Relaxed structures from a DFT study of Ga in place of Zn at the 180° domain wall on (11-20) in wurtzite ZnO

They can include metastable forms and reference structures, such as a clean host or a free molecule. Learned potentials proposed many of the starting structures, and made any amorphous part.

The defect with the wall at one place (GaO120Zn119, charge +1), relaxed in r2SCAN+rVV10:
240
Lattice="10.3901 0 0 0 11.1751 0 -0.0021 2.7935 24.3539" pbc="T T T"
O 2.782 3.077 0.856
Zn 4.811 3.087 0.862
O 7.978 3.077 0.857
Zn 10.007 3.085 0.864
O 0.185 4.932 0.857
Zn 2.213 4.923 0.863
O 5.38 4.933 0.856
Zn 7.409 4.923 0.863
O 2.782 8.665 0.856
Zn 4.811 8.675 0.861
O 7.978 8.665 0.855
Zn 10.007 8.673 0.861
O 0.185 10.52 0.859
Zn 2.213 10.511 0.863
O 5.381 10.52 0.856
Zn 7.41 10.511 0.863
O 2.803 0.282 2.465
Zn 4.775 0.281 2.451
O 7.999 0.282 2.464
O 0.205 2.138 2.466
Zn 2.177 2.142 2.452
O 5.401 2.14 2.463
Zn 7.373 2.141 2.453
O 2.803 5.87 2.463
Zn 4.775 5.868 2.452
O 7.999 5.87 2.463
Zn 9.97 5.867 2.454
O 0.205 7.727 2.464
Zn 2.177 7.729 2.452
O 5.4 7.727 2.462
Zn 7.372 7.728 2.451
Zn 9.971 11.454 2.457
O 2.8 3.073 4.075
Zn 4.772 3.075 4.069
O 7.996 3.072 4.077
Zn 9.967 3.073 4.072
O 0.203 4.935 4.078
Zn 2.174 4.935 4.07
O 5.398 4.936 4.074
Zn 7.369 4.934 4.069
O 2.8 8.661 4.076
Zn 4.771 8.663 4.068
O 7.995 8.661 4.074
Zn 9.966 8.662 4.069
O 0.202 10.524 4.085
Zn 2.174 10.522 4.07
O 5.398 10.524 4.075
Zn 7.369 10.522 4.07
O 0.2 2.141 5.696
Zn 2.173 2.144 5.678
O 5.397 2.142 5.689
Zn 7.369 2.142 5.681
O 2.799 5.868 5.69
Zn 4.771 5.867 5.679
O 7.995 5.866 5.689
Zn 9.967 5.867 5.682
O 0.201 7.731 5.692
Zn 2.174 7.729 5.68
O 5.395 7.73 5.688
Zn 7.367 7.727 5.676
O 2.795 11.455 5.693
Zn 4.769 11.456 5.676
O 7.996 11.454 5.692
Zn 9.967 11.453 5.689
O 2.797 3.074 7.302
Zn 4.769 3.079 7.287
O 7.993 3.071 7.308
Zn 9.963 3.084 7.29
O 0.2 4.943 7.312
Zn 2.171 4.937 7.291
O 5.395 4.938 7.303
Zn 7.366 4.934 7.289
O 2.793 8.659 7.308
Zn 4.765 8.66 7.288
O 7.987 8.658 7.302
Zn 9.956 8.659 7.288
O 0.197 10.523 7.329
Zn 2.17 10.518 7.286
O 5.387 10.524 7.303
Zn 7.357 10.517 7.283
O 0.199 2.137 8.92
Zn 2.171 2.15 8.903
O 5.392 2.141 8.913
Zn 7.36 2.141 8.908
O 2.794 5.866 8.919
Zn 4.767 5.867 8.911
O 7.997 5.866 8.913
Zn 9.967 5.879 8.917
O 0.2 7.749 8.925
Zn 2.174 7.722 8.912
O 5.388 7.728 8.913
Zn 7.359 7.72 8.904
O 2.784 11.459 8.921
Zn 4.765 11.462 8.901
O 7.985 11.454 8.912
Zn 9.943 11.472 8.9
O 2.768 3.064 10.523
Zn 4.799 3.093 10.497
O 7.985 3.071 10.524
Zn 9.989 3.103 10.486
O 0.176 4.932 10.527
Zn 2.209 4.918 10.508
O 5.374 4.932 10.517
Zn 7.4 4.923 10.5
O 2.758 8.663 10.532
Zn 4.802 8.666 10.504
O 7.971 8.66 10.511
Zn 9.985 8.674 10.505
Zn 2.243 10.497 10.488
O 5.346 10.523 10.518
Zn 7.371 10.49 10.479
O 0.142 10.576 10.604
O 4.844 2.133 12.225
Zn 7.964 2.13 12.221
O 10.066 2.052 12.218
Zn 2.839 2.152 12.247
Zn 0.219 5.897 12.234
O 2.244 5.863 12.23
Zn 5.411 5.881 12.235
O 7.441 5.866 12.223
Zn 2.823 7.7 12.246
O 4.846 7.73 12.227
Zn 8.002 7.708 12.23
O 10.038 7.745 12.227
O 7.467 11.446 12.203
Ga 0.253 11.481 12.226
O 2.147 11.472 12.25
Zn 5.434 11.47 12.229
O 10.056 10.578 13.733
Zn 0.257 3.09 13.84
O 2.22 3.068 13.833
Zn 5.455 3.08 13.831
O 7.433 3.068 13.82
Zn 2.855 4.934 13.833
O 4.825 4.932 13.829
Zn 8.042 4.937 13.826
O 10.017 4.928 13.817
Zn 0.266 8.651 13.827
O 2.228 8.674 13.828
Zn 5.459 8.661 13.827
O 7.437 8.668 13.827
O 4.831 10.53 13.818
Zn 8.029 10.52 13.819
Zn 2.878 10.512 13.855
O 4.835 2.142 15.436
O 10.019 2.142 15.427
Zn 0.253 5.875 15.441
O 2.223 5.869 15.435
Zn 5.453 5.871 15.449
O 7.425 5.865 15.436
O 4.83 7.735 15.433
O 10.021 7.747 15.427
O 7.441 11.448 15.426
O 2.229 11.457 15.433
Zn 5.464 11.459 15.45
Zn 2.866 2.145 15.459
Zn 8.046 2.143 15.453
Zn 2.861 7.725 15.451
Zn 8.046 7.724 15.453
Zn 0.268 11.473 15.465
O 2.225 3.075 17.05
O 7.422 3.074 17.049
O 4.822 4.939 17.049
O 10.018 4.942 17.041
O 2.23 8.663 17.048
O 4.83 10.526 17.044
O 10.02 10.521 17.028
Zn 0.253 3.081 17.059
Zn 5.449 3.079 17.063
Zn 2.85 4.94 17.06
Zn 8.045 4.938 17.061
Zn 0.261 8.657 17.064
Zn 5.45 8.661 17.061
O 7.423 8.659 17.05
Zn 2.859 10.523 17.064
Zn 8.045 10.519 17.063
Zn 2.849 2.144 18.675
O 4.821 2.143 18.663
Zn 8.045 2.144 18.674
O 10.017 2.141 18.656
Zn 0.252 5.867 18.672
O 2.223 5.869 18.663
Zn 5.446 5.868 18.674
O 7.419 5.867 18.664
Zn 2.851 7.73 18.675
O 4.822 7.731 18.663
Zn 8.044 7.729 18.676
O 10.017 7.73 18.661
Zn 0.251 11.454 18.667
O 2.223 11.456 18.659
Zn 5.449 11.457 18.673
O 7.422 11.455 18.66
Zn 0.251 3.073 20.28
O 2.222 3.074 20.278
Zn 5.446 3.076 20.283
O 7.418 3.073 20.277
Zn 2.848 4.935 20.283
O 4.82 4.937 20.277
Zn 8.044 4.935 20.284
O 10.015 4.935 20.275
Zn 0.252 8.662 20.283
O 2.223 8.662 20.277
Zn 5.446 8.664 20.284
O 7.418 8.662 20.278
Zn 2.849 10.524 20.282
O 4.82 10.525 20.275
Zn 8.044 10.522 20.282
O 10.016 10.524 20.269
Zn 0.248 5.867 21.899
O 2.22 5.871 21.889
Zn 5.444 5.869 21.9
O 7.415 5.87 21.89
Zn 2.846 7.729 21.901
O 4.817 7.728 21.889
Zn 8.041 7.729 21.901
O 10.013 7.727 21.889
Zn 0.248 11.455 21.896
O 2.22 11.458 21.888
Zn 5.443 11.456 21.899
O 7.415 11.458 21.888
Zn 2.846 13.317 21.901
O 4.817 13.315 21.889
Zn 8.041 13.317 21.901
O 10.013 13.314 21.888
Zn 0.211 3.085 23.49
O 2.24 3.077 23.497
Zn 5.408 3.087 23.49
O 7.436 3.077 23.497
Zn 2.809 4.923 23.49
O 4.838 4.933 23.496
Zn 8.005 4.923 23.49
O 10.034 4.932 23.496
Zn 0.212 8.673 23.49
O 2.24 8.665 23.497
Zn 5.407 8.675 23.49
O 7.436 8.665 23.497
Zn 2.809 10.511 23.489
O 4.838 10.52 23.495
Zn 8.005 10.511 23.489
O 10.034 10.52 23.494

The defect with the wall at one place (GaO120Zn119, charge +1), relaxed in r2SCAN+rVV10:
240
Lattice="10.3901 0 0 0 11.1751 0 -0.0021 2.7935 24.3539" pbc="T T T"
O 2.786 3.076 0.86
Zn 4.815 3.088 0.867
O 7.983 3.076 0.861
Zn 10.011 3.086 0.868
O 0.189 4.933 0.861
Zn 2.218 4.922 0.867
O 5.385 4.933 0.861
Zn 7.414 4.922 0.868
O 2.786 8.664 0.859
Zn 4.815 8.675 0.867
O 7.983 8.664 0.86
Zn 10.012 8.674 0.865
O 0.189 10.521 0.862
Zn 2.218 10.51 0.867
O 5.385 10.521 0.862
Zn 7.414 10.51 0.869
Zn 4.779 0.281 2.457
O 0.209 2.139 2.47
Zn 2.181 2.141 2.456
O 5.405 2.14 2.467
Zn 7.376 2.141 2.456
O 2.807 5.869 2.467
Zn 4.779 5.869 2.457
O 8.003 5.87 2.468
Zn 9.974 5.867 2.458
O 0.209 7.727 2.467
Zn 2.181 7.728 2.455
O 5.405 7.728 2.467
Zn 7.376 7.729 2.456
O 2.807 11.457 2.468
O 8.003 11.457 2.47
Zn 9.974 11.455 2.46
O 2.805 3.072 4.079
Zn 4.776 3.075 4.074
O 8.001 3.073 4.08
Zn 9.972 3.073 4.077
O 0.207 4.935 4.082
Zn 2.179 4.934 4.073
O 5.402 4.936 4.079
Zn 7.374 4.935 4.074
O 2.804 8.661 4.078
Zn 4.776 8.663 4.073
O 7.999 8.662 4.08
Zn 9.97 8.661 4.073
O 0.207 10.524 4.087
Zn 2.179 10.522 4.074
O 5.402 10.525 4.082
Zn 7.373 10.523 4.076
O 0.205 2.14 5.701
Zn 2.178 2.143 5.682
O 5.401 2.142 5.694
Zn 7.373 2.143 5.683
O 2.804 5.866 5.692
Zn 4.776 5.867 5.683
O 7.999 5.868 5.694
Zn 9.971 5.866 5.685
O 0.206 7.73 5.695
Zn 2.179 7.728 5.68
O 5.4 7.731 5.693
Zn 7.372 7.729 5.682
O 2.801 11.455 5.697
Zn 4.774 11.456 5.684
O 8 11.455 5.699
Zn 9.971 11.453 5.69
O 2.8 3.073 7.308
Zn 4.773 3.079 7.293
O 7.998 3.075 7.308
Zn 9.969 3.08 7.298
O 0.204 4.941 7.315
Zn 2.177 4.937 7.295
O 5.4 4.939 7.308
Zn 7.372 4.939 7.297
O 2.8 8.659 7.305
Zn 4.772 8.66 7.295
O 7.992 8.663 7.309
Zn 9.962 8.656 7.292
O 0.202 10.52 7.329
Zn 2.178 10.518 7.293
O 5.392 10.526 7.313
Zn 7.363 10.522 7.294
O 0.202 2.142 8.93
Zn 2.176 2.143 8.904
O 5.387 2.142 8.921
Zn 7.355 2.145 8.899
O 2.797 5.865 8.921
Zn 4.77 5.871 8.908
O 7.999 5.869 8.922
Zn 9.969 5.875 8.915
O 0.201 7.747 8.93
Zn 2.176 7.724 8.903
O 5.392 7.736 8.924
Zn 7.362 7.725 8.906
O 2.78 11.448 8.93
Zn 4.757 11.46 8.906
O 7.993 11.457 8.924
Zn 9.954 11.473 8.892
O 2.789 3.069 10.536
Zn 4.766 3.08 10.526
O 8.001 3.068 10.524
Zn 9.965 3.09 10.518
O 0.205 4.928 10.54
Zn 2.18 4.938 10.531
O 5.397 4.932 10.528
Zn 7.367 4.934 10.524
O 2.785 8.668 10.529
Zn 4.763 8.662 10.53
O 7.994 8.675 10.529
Zn 9.956 8.65 10.53
Zn 2.191 10.52 10.537
O 5.391 10.531 10.539
Zn 7.343 10.513 10.504
O 0.166 10.577 10.622
O 0.156 2.053 12.139
Zn 2.257 2.131 12.136
O 5.376 2.134 12.132
Zn 7.382 2.152 12.11
O 2.782 5.866 12.134
Zn 4.811 5.882 12.123
O 7.978 5.864 12.127
Zn 10.003 5.898 12.123
O 0.185 7.745 12.13
Zn 2.221 7.708 12.127
O 5.375 7.732 12.13
Zn 7.398 7.702 12.111
Zn 4.785 11.472 12.127
O 8.076 11.473 12.107
Ga 9.971 11.481 12.129
O 2.752 11.446 12.153
O 2.238 3.072 13.834
O 7.454 3.065 13.834
O 4.849 4.933 13.84
Zn 8.013 4.918 13.849
O 10.046 4.932 13.831
O 2.252 8.66 13.845
O 7.464 8.665 13.825
O 4.875 10.525 13.839
O 10.08 10.576 13.753
Zn 0.233 3.103 13.871
Zn 5.423 3.094 13.861
Zn 2.824 4.923 13.858
Zn 0.237 8.675 13.852
Zn 5.42 8.668 13.853
Zn 2.85 10.491 13.877
Zn 7.98 10.5 13.869
Zn 2.863 2.142 15.45
O 4.831 2.143 15.445
O 10.023 2.138 15.438
Zn 0.256 5.88 15.44
O 2.226 5.867 15.445
Zn 5.456 5.867 15.447
O 7.429 5.867 15.439
O 4.835 7.729 15.444
Zn 8.049 7.723 15.445
O 10.023 7.749 15.431
O 2.238 11.454 15.445
O 7.438 11.46 15.437
Zn 8.051 2.151 15.454
Zn 2.864 7.72 15.452
Zn 0.279 11.473 15.455
Zn 5.457 11.463 15.456
O 10.024 4.944 17.045
O 7.43 8.66 17.049
O 10.026 10.524 17.028
Zn 0.26 3.084 17.067
O 2.23 3.072 17.05
Zn 5.454 3.08 17.072
O 7.426 3.075 17.056
Zn 2.857 4.935 17.068
O 4.828 4.939 17.055
Zn 8.052 4.938 17.067
Zn 0.268 8.66 17.069
O 2.236 8.659 17.054
Zn 5.458 8.661 17.07
Zn 2.866 10.517 17.073
O 4.836 10.525 17.055
Zn 8.053 10.519 17.071
Zn 2.854 2.142 18.676
O 4.826 2.142 18.669
Zn 8.05 2.145 18.68
O 10.023 2.141 18.661
Zn 0.257 5.867 18.676
O 2.228 5.867 18.669
Zn 5.452 5.867 18.679
O 7.425 5.868 18.668
Zn 2.857 7.728 18.68
O 4.829 7.73 18.669
Zn 8.049 7.73 18.677
O 10.022 7.731 18.665
Zn 0.256 11.453 18.667
O 2.228 11.454 18.666
Zn 5.454 11.457 18.681
O 7.428 11.456 18.665
Zn 0.257 3.073 20.285
O 2.228 3.072 20.281
Zn 5.451 3.075 20.289
O 7.423 3.073 20.283
Zn 2.854 4.934 20.288
O 4.826 4.936 20.283
Zn 8.049 4.935 20.288
O 10.021 4.935 20.279
Zn 0.258 8.662 20.287
O 2.229 8.661 20.282
Zn 5.453 8.663 20.29
O 7.424 8.661 20.281
Zn 2.854 10.522 20.287
O 4.826 10.524 20.282
Zn 8.05 10.522 20.288
O 10.022 10.524 20.272
Zn 0.254 5.867 21.904
O 2.225 5.869 21.894
Zn 5.449 5.868 21.906
O 7.421 5.869 21.895
Zn 2.852 7.728 21.905
O 4.824 7.727 21.895
Zn 8.047 7.728 21.905
O 10.019 7.727 21.892
Zn 0.254 11.454 21.9
O 2.225 11.457 21.893
Zn 5.449 11.456 21.906
O 7.421 11.457 21.893
Zn 2.851 13.316 21.905
O 4.823 13.314 21.895
Zn 8.047 13.316 21.906
O 10.019 13.314 21.892
Zn 0.217 3.086 23.494
O 2.245 3.075 23.501
Zn 5.413 3.087 23.495
O 7.442 3.076 23.503
Zn 2.815 4.921 23.494
O 4.844 4.932 23.502
Zn 8.011 4.922 23.495
O 10.04 4.932 23.501
Zn 0.217 8.674 23.494
O 2.246 8.663 23.501
Zn 5.413 8.675 23.495
O 7.442 8.664 23.501
Zn 2.814 10.509 23.493
O 4.843 10.52 23.501
Zn 8.01 10.509 23.494
O 10.039 10.52 23.498

The defect with the wall at one place (GaO120Zn119, charge +1), relaxed in r2SCAN+rVV10:
240
Lattice="10.3901 0 0 0 11.1751 0 -0.0021 2.7935 24.3539" pbc="T T T"
O 2.788 3.077 0.861
Zn 4.817 3.086 0.868
O 7.983 3.076 0.862
Zn 10.011 3.084 0.868
O 0.19 4.931 0.862
Zn 2.219 4.922 0.867
O 5.386 4.932 0.861
Zn 7.414 4.923 0.868
O 2.789 8.664 0.859
Zn 4.817 8.673 0.866
O 7.982 8.664 0.861
Zn 10.011 8.673 0.866
O 0.19 10.519 0.863
Zn 2.219 10.51 0.868
O 5.386 10.519 0.862
Zn 7.415 10.511 0.869
O 0.21 2.138 2.47
Zn 2.182 2.141 2.455
O 5.406 2.139 2.469
Zn 7.378 2.141 2.458
O 2.808 5.87 2.467
Zn 4.78 5.867 2.457
O 8.004 5.87 2.469
Zn 9.975 5.866 2.458
O 0.21 7.726 2.468
Zn 2.183 7.728 2.454
O 5.406 7.727 2.467
Zn 7.378 7.728 2.457
O 2.808 11.457 2.468
Zn 4.78 11.455 2.458
O 8.004 11.457 2.471
Zn 9.975 11.453 2.46
O 2.805 3.072 4.079
Zn 4.777 3.075 4.074
O 8.001 3.072 4.082
Zn 9.972 3.073 4.076
O 0.208 4.934 4.082
Zn 2.179 4.934 4.072
O 5.403 4.936 4.08
Zn 7.374 4.934 4.075
O 2.805 8.661 4.077
Zn 4.777 8.662 4.073
O 8 8.661 4.081
Zn 9.971 8.661 4.073
O 0.207 10.523 4.088
Zn 2.179 10.521 4.073
O 5.403 10.524 4.082
Zn 7.374 10.523 4.078
O 0.204 2.14 5.701
Zn 2.177 2.143 5.681
O 5.401 2.142 5.696
Zn 7.372 2.144 5.685
O 2.804 5.867 5.692
Zn 4.776 5.867 5.684
O 7.999 5.868 5.695
Zn 9.971 5.866 5.684
O 0.206 7.73 5.695
Zn 2.179 7.728 5.679
O 5.4 7.73 5.694
Zn 7.372 7.729 5.684
O 2.8 11.455 5.695
Zn 4.774 11.456 5.684
O 7.999 11.455 5.702
Zn 9.97 11.453 5.69
O 2.798 3.074 7.306
Zn 4.771 3.079 7.294
O 7.995 3.074 7.312
Zn 9.966 3.081 7.296
O 0.202 4.941 7.315
Zn 2.176 4.938 7.294
O 5.399 4.939 7.309
Zn 7.37 4.939 7.299
O 2.799 8.66 7.304
Zn 4.771 8.66 7.295
O 7.99 8.662 7.312
Zn 9.96 8.656 7.292
O 0.2 10.521 7.329
Zn 2.176 10.519 7.29
O 5.391 10.526 7.314
Zn 7.361 10.522 7.297
O 0.198 2.143 8.929
Zn 2.173 2.147 8.904
O 5.381 2.143 8.924
Zn 7.35 2.147 8.906
O 2.795 5.867 8.919
Zn 4.769 5.869 8.911
O 7.997 5.869 8.925
Zn 9.968 5.874 8.915
O 0.2 7.747 8.929
Zn 2.176 7.727 8.904
O 5.39 7.735 8.925
Zn 7.36 7.726 8.912
O 2.778 11.451 8.925
Zn 4.757 11.458 8.91
O 7.988 11.457 8.931
Zn 9.949 11.473 8.892
O 2.779 3.068 10.537
Zn 4.757 3.08 10.525
O 7.987 3.063 10.535
Zn 9.947 3.095 10.503
O 0.199 4.932 10.541
Zn 2.174 4.94 10.524
O 5.391 4.935 10.532
Zn 7.359 4.935 10.522
Zn 9.949 8.649 10.524
O 2.782 8.667 10.53
Zn 4.759 8.664 10.524
O 7.988 8.669 10.537
Zn 2.183 10.518 10.521
O 5.388 10.534 10.542
Zn 7.341 10.511 10.507
O 0.156 10.581 10.618
O 0.161 2.05 12.14
Zn 2.187 2.147 12.146
O 5.392 2.135 12.143
Zn 7.347 2.162 12.148
O 2.805 5.867 12.138
Zn 4.777 5.871 12.147
O 7.994 5.868 12.137
Zn 9.963 5.883 12.145
O 0.209 7.745 12.134
Zn 2.184 7.721 12.147
O 5.391 7.736 12.14
Zn 7.359 7.721 12.147
O 2.773 11.454 12.143
Zn 4.75 11.461 12.149
O 8.088 11.458 12.142
Ga 9.957 11.463 12.15
O 2.761 3.064 13.745
Zn 4.8 3.094 13.745
O 7.99 3.069 13.736
O 0.197 4.938 13.728
Zn 2.231 4.925 13.741
O 5.38 4.932 13.744
Zn 7.407 4.918 13.736
Zn 4.808 8.677 13.742
O 7.997 8.666 13.732
Zn 10.017 8.669 13.735
O 5.387 10.529 13.736
O 0.152 10.578 13.665
Zn 10.007 3.115 13.752
O 2.768 8.662 13.751
Zn 2.254 10.505 13.755
Zn 7.396 10.489 13.754
O 10.052 2.148 15.443
O 7.457 5.87 15.445
O 4.854 7.732 15.449
O 10.064 7.745 15.441
O 2.233 11.445 15.448
O 7.459 11.461 15.443
Zn 2.817 2.123 15.478
O 4.839 2.14 15.452
Zn 8.019 2.134 15.474
Zn 0.233 5.889 15.465
O 2.256 5.864 15.454
Zn 5.427 5.886 15.47
Zn 2.83 7.706 15.48
Zn 8.029 7.712 15.467
Zn 0.23 11.488 15.484
Zn 5.429 11.478 15.473
O 10.024 4.942 17.049
O 7.432 8.662 17.05
O 10.025 10.52 17.041
Zn 0.26 3.086 17.065
O 2.23 3.072 17.06
Zn 5.453 3.078 17.061
O 7.426 3.077 17.055
Zn 2.861 4.931 17.064
O 4.832 4.936 17.055
Zn 8.052 4.938 17.059
Zn 0.268 8.661 17.068
O 2.236 8.662 17.061
Zn 5.46 8.663 17.061
Zn 2.864 10.517 17.067
O 4.832 10.524 17.051
Zn 8.052 10.521 17.06
O 4.83 2.143 18.667
Zn 8.051 2.142 18.681
O 10.023 2.142 18.663
Zn 0.261 5.869 18.68
O 2.231 5.865 18.668
Zn 5.456 5.869 18.68
O 7.428 5.867 18.667
Zn 2.862 7.725 18.684
O 4.832 7.732 18.666
Zn 8.052 7.728 18.679
O 10.023 7.731 18.667
Zn 0.259 11.456 18.676
O 2.229 11.453 18.663
Zn 5.457 11.457 18.68
O 7.428 11.454 18.663
Zn 2.859 13.315 18.684
Zn 0.257 3.073 20.287
O 2.228 3.072 20.283
Zn 5.452 3.075 20.288
O 7.424 3.073 20.282
Zn 2.855 4.934 20.288
O 4.827 4.936 20.282
Zn 8.05 4.935 20.287
O 10.022 4.935 20.28
Zn 0.258 8.661 20.288
O 2.229 8.66 20.282
Zn 5.453 8.663 20.288
O 7.425 8.661 20.281
Zn 2.855 10.522 20.286
O 4.826 10.524 20.279
Zn 8.05 10.522 20.286
O 10.022 10.524 20.276
Zn 0.254 5.866 21.905
O 2.225 5.869 21.894
Zn 5.449 5.868 21.905
O 7.421 5.87 21.894
Zn 2.852 7.728 21.906
O 4.823 7.727 21.894
Zn 8.047 7.729 21.904
O 10.019 7.726 21.894
Zn 0.254 11.454 21.903
O 2.225 11.457 21.892
Zn 5.449 11.455 21.904
O 7.421 11.457 21.892
Zn 2.852 13.316 21.907
O 4.823 13.314 21.894
Zn 8.046 13.316 21.906
O 10.018 13.313 21.893
Zn 0.217 3.085 23.495
O 2.245 3.077 23.502
Zn 5.413 3.086 23.495
O 7.442 3.077 23.502
Zn 2.816 4.922 23.494
O 4.844 4.932 23.501
Zn 8.01 4.923 23.495
O 10.039 4.931 23.502
Zn 0.216 8.672 23.495
O 2.245 8.664 23.501
Zn 5.413 8.673 23.495
O 7.442 8.664 23.501
Zn 2.815 10.51 23.493
O 4.844 10.519 23.5
Zn 8.009 10.51 23.494
O 10.038 10.519 23.499

The defect with the wall at one place (GaO120Zn119, charge +1), relaxed in r2SCAN+rVV10:
240
Lattice="10.3901 0 0 0 11.1751 0 -0.0021 2.7935 24.3539" pbc="T T T"
O 2.79 3.075 0.861
Zn 4.819 3.087 0.868
O 7.984 3.075 0.861
Zn 10.012 3.084 0.868
O 0.19 4.931 0.862
Zn 2.219 4.92 0.867
O 5.387 4.932 0.861
Zn 7.416 4.921 0.868
O 2.791 8.663 0.86
Zn 4.819 8.674 0.867
O 7.983 8.662 0.86
Zn 10.012 8.673 0.866
O 0.19 10.519 0.862
Zn 2.22 10.508 0.868
O 5.388 10.52 0.862
Zn 7.417 10.509 0.869
O 0.21 2.137 2.47
Zn 2.182 2.14 2.455
O 5.406 2.139 2.469
Zn 7.377 2.14 2.458
O 2.808 5.869 2.467
Zn 4.78 5.867 2.457
O 8.004 5.869 2.469
Zn 9.975 5.866 2.458
O 0.21 7.726 2.467
Zn 2.182 7.727 2.454
O 5.406 7.726 2.468
Zn 7.377 7.727 2.457
O 2.808 11.456 2.468
Zn 4.78 11.455 2.457
O 8.003 11.456 2.471
Zn 9.975 11.453 2.459
O 2.804 3.072 4.079
Zn 4.776 3.075 4.074
O 7.999 3.072 4.082
Zn 9.97 3.072 4.076
O 0.206 4.934 4.082
Zn 2.178 4.933 4.072
O 5.402 4.936 4.08
Zn 7.373 4.934 4.075
O 2.804 8.66 4.077
Zn 4.776 8.662 4.073
O 7.999 8.66 4.081
Zn 9.969 8.661 4.072
O 0.206 10.523 4.087
Zn 2.178 10.521 4.072
O 5.402 10.524 4.082
Zn 7.373 10.522 4.077
O 0.202 2.14 5.701
Zn 2.175 2.143 5.681
O 5.398 2.142 5.696
Zn 7.37 2.143 5.685
O 2.801 5.867 5.692
Zn 4.774 5.867 5.683
O 7.997 5.867 5.696
Zn 9.968 5.866 5.684
O 0.203 7.729 5.695
Zn 2.176 7.728 5.679
O 5.398 7.73 5.694
Zn 7.369 7.729 5.684
O 2.798 11.455 5.694
Zn 4.772 11.456 5.684
O 7.997 11.454 5.702
Zn 9.968 11.452 5.688
O 2.795 3.075 7.306
Zn 4.768 3.078 7.294
O 7.992 3.074 7.312
Zn 9.963 3.081 7.295
O 0.199 4.941 7.315
Zn 2.172 4.938 7.293
O 5.396 4.939 7.309
Zn 7.367 4.939 7.299
O 2.795 8.66 7.304
Zn 4.768 8.66 7.295
O 7.987 8.662 7.312
Zn 9.957 8.656 7.292
O 0.197 10.52 7.327
Zn 2.173 10.519 7.289
O 5.388 10.526 7.313
Zn 7.358 10.522 7.297
O 0.194 2.142 8.929
Zn 2.169 2.147 8.903
O 5.377 2.143 8.923
Zn 7.346 2.147 8.905
O 2.791 5.868 8.919
Zn 4.764 5.869 8.91
O 7.992 5.869 8.925
Zn 9.963 5.874 8.915
O 0.195 7.746 8.93
Zn 2.17 7.727 8.902
O 5.385 7.735 8.924
Zn 7.356 7.727 8.911
O 2.775 11.452 8.923
Zn 4.754 11.458 8.908
O 7.982 11.457 8.931
Zn 9.944 11.473 8.889
O 2.773 3.07 10.536
Zn 4.752 3.079 10.526
O 7.983 3.066 10.535
Zn 9.944 3.093 10.505
O 0.193 4.931 10.542
Zn 2.169 4.943 10.525
O 5.384 4.935 10.532
Zn 7.354 4.938 10.526
Zn 9.944 8.646 10.526
O 2.773 8.668 10.529
Zn 4.752 8.663 10.525
O 7.982 8.67 10.537
Zn 2.179 10.521 10.52
O 5.381 10.534 10.542
Zn 7.335 10.513 10.51
O 0.151 10.577 10.614
O 0.151 2.052 12.142
Zn 2.176 2.149 12.141
O 5.385 2.136 12.142
Zn 7.339 2.162 12.141
O 2.791 5.868 12.141
Zn 4.763 5.872 12.14
O 7.984 5.867 12.141
Zn 9.952 5.881 12.139
O 0.194 7.747 12.141
Zn 2.169 7.723 12.14
O 5.378 7.739 12.142
Zn 7.345 7.721 12.14
O 2.759 11.454 12.143
Zn 4.736 11.462 12.142
O 8.08 11.455 12.143
Ga 9.947 11.463 12.139
O 2.788 3.071 13.743
O 7.992 3.067 13.746
O 0.203 4.932 13.737
O 5.395 4.936 13.749
O 2.785 8.669 13.749
O 7.99 8.67 13.743
O 5.394 10.534 13.742
O 0.158 10.577 13.663
Zn 4.766 3.083 13.765
Zn 9.953 3.097 13.786
Zn 2.178 4.939 13.762
Zn 7.365 4.936 13.763
Zn 9.952 8.649 13.761
Zn 4.763 8.667 13.763
Zn 2.184 10.517 13.77
Zn 7.348 10.511 13.785
O 0.205 2.147 15.343
O 7.994 5.87 15.347
Zn 10.022 5.895 15.348
O 0.196 7.749 15.343
O 7.993 11.461 15.344
Zn 2.237 2.131 15.362
O 5.37 2.143 15.355
Zn 7.397 2.127 15.358
O 2.784 5.865 15.356
Zn 4.816 5.887 15.354
Zn 2.231 7.71 15.361
O 5.38 7.736 15.351
Zn 7.408 7.707 15.352
O 2.764 11.446 15.357
Zn 4.804 11.474 15.358
Zn 10.011 11.495 15.37
O 10.061 10.521 17.046
Zn 0.242 3.098 17.085
O 2.265 3.073 17.068
Zn 5.423 3.095 17.088
O 7.452 3.078 17.06
Zn 2.83 4.922 17.088
O 4.856 4.94 17.064
Zn 8.031 4.922 17.079
O 10.061 4.941 17.055
Zn 0.237 8.672 17.09
O 2.261 8.656 17.069
Zn 5.425 8.678 17.085
O 7.455 8.662 17.058
Zn 2.828 10.501 17.094
O 4.853 10.525 17.061
Zn 8.027 10.504 17.081
Zn 8.057 2.143 18.67
O 10.03 2.14 18.662
Zn 0.265 5.869 18.675
O 2.236 5.868 18.675
Zn 5.463 5.87 18.675
O 7.435 5.867 18.666
Zn 2.867 7.723 18.681
O 4.837 7.729 18.672
Zn 8.055 7.727 18.672
O 10.028 7.728 18.67
Zn 0.265 11.457 18.67
O 2.235 11.456 18.673
Zn 5.463 11.457 18.673
O 7.436 11.456 18.663
Zn 2.866 13.313 18.68
O 4.837 13.315 18.672
Zn 0.265 3.074 20.288
O 2.235 3.07 20.284
Zn 5.462 3.077 20.292
O 7.433 3.07 20.28
Zn 2.864 4.93 20.293
O 4.835 4.937 20.282
Zn 8.058 4.932 20.288
O 10.029 4.935 20.28
Zn 0.266 8.663 20.291
O 2.236 8.659 20.284
Zn 5.462 8.665 20.292
O 7.432 8.659 20.28
Zn 2.865 10.519 20.293
O 4.835 10.526 20.279
Zn 8.058 10.52 20.287
O 10.029 10.525 20.275
Zn 0.259 5.866 21.905
O 2.231 5.868 21.895
Zn 5.455 5.868 21.905
O 7.427 5.868 21.892
Zn 2.857 7.727 21.907
O 4.829 7.727 21.894
Zn 8.052 7.727 21.904
O 10.024 7.725 21.893
Zn 0.259 11.454 21.902
O 2.231 11.456 21.895
Zn 5.455 11.456 21.904
O 7.427 11.456 21.891
Zn 2.857 13.315 21.907
O 4.829 13.315 21.895
Zn 8.052 13.315 21.904
O 10.024 13.313 21.892
Zn 0.22 3.085 23.494
O 2.249 3.075 23.502
Zn 5.417 3.087 23.496
O 7.446 3.074 23.502
Zn 2.82 4.92 23.495
O 4.848 4.932 23.502
Zn 8.013 4.921 23.494
O 10.042 4.931 23.501
Zn 0.22 8.673 23.495
O 2.248 8.663 23.502
Zn 5.417 8.674 23.495
O 7.446 8.662 23.501
Zn 2.819 10.508 23.495
O 4.848 10.52 23.5
Zn 8.012 10.508 23.493
O 10.041 10.519 23.499
